Relaxed point defects in K2PtS (Cmcm)

Each is one defect in a periodic cell, named by the atoms that it adds and removes. Nearby atoms may have rearranged, and its site needn't be the most stable one. Unless it was free, the lattice is the bulk crystal's, which may come from another functional.

S in place of one Pt atom (K24Pt11S13, charge -1, atomic moments summing to 0.8 μB), relaxed in r2SCAN:
48
Lattice="9.3305 0 -5.8378 9.3305 0 5.8378 4.6653 -10.846 0" pbc="T T T"
K 10.833 -2.312 -4.619
K 12.33 -6.117 -4.311
S 14.001 -8.625 -3.655
Pt 9.307 -7.225 -3.012
Pt 13.944 -3.594 -2.912
Pt 14.004 -10.68 -2.59
S 9.308 -9.174 -1.578
K 10.95 -4.658 -1.568
S 18.696 -9.158 -1.468
K 6.326 -8.241 -1.513
K 17.011 -4.834 -1.462
K 7.708 -4.668 -1.521
K 15.823 -1.114 -1.508
K 12.38 -1.04 -1.484
S 4.713 -5.507 -1.433
S 13.963 -5.407 -1.361
S 9.333 -1.845 -1.408
K 6.287 -1.032 -1.443
K 12.291 -8.228 -1.2
K 15.694 -8.245 -1.185
Pt 9.311 -7.295 -0.138
Pt 18.705 -7.289 0.026
Pt 4.603 -3.58 -0.01
Pt 14.035 -3.562 0.075
Pt 9.322 -0.112 0.217
S 9.338 -5.512 1.349
K 7.606 -2.7 1.328
K 11.044 -2.699 1.321
K 17.114 -2.367 1.316
K 7.432 -9.735 1.38
K 20.565 -9.742 1.421
S 18.652 -5.269 1.422
K 10.907 -9.847 1.495
K 17.07 -9.839 1.468
K 6.278 -6.13 1.495
K 12.39 -6.136 1.507
K 15.659 -6.122 1.502
S 4.56 -1.719 1.468
S 14.085 -1.683 1.51
S 13.983 -9.037 1.612
Pt 9.342 -7.282 2.92
Pt 14.072 -3.586 2.971
Pt 9.323 -0.171 2.962
S 9.336 -2.433 3.797
K 12.186 -1.104 4.275
K 12.357 -8.243 4.361
K 11.013 -4.823 4.394
S 14.002 -10.54 5.356
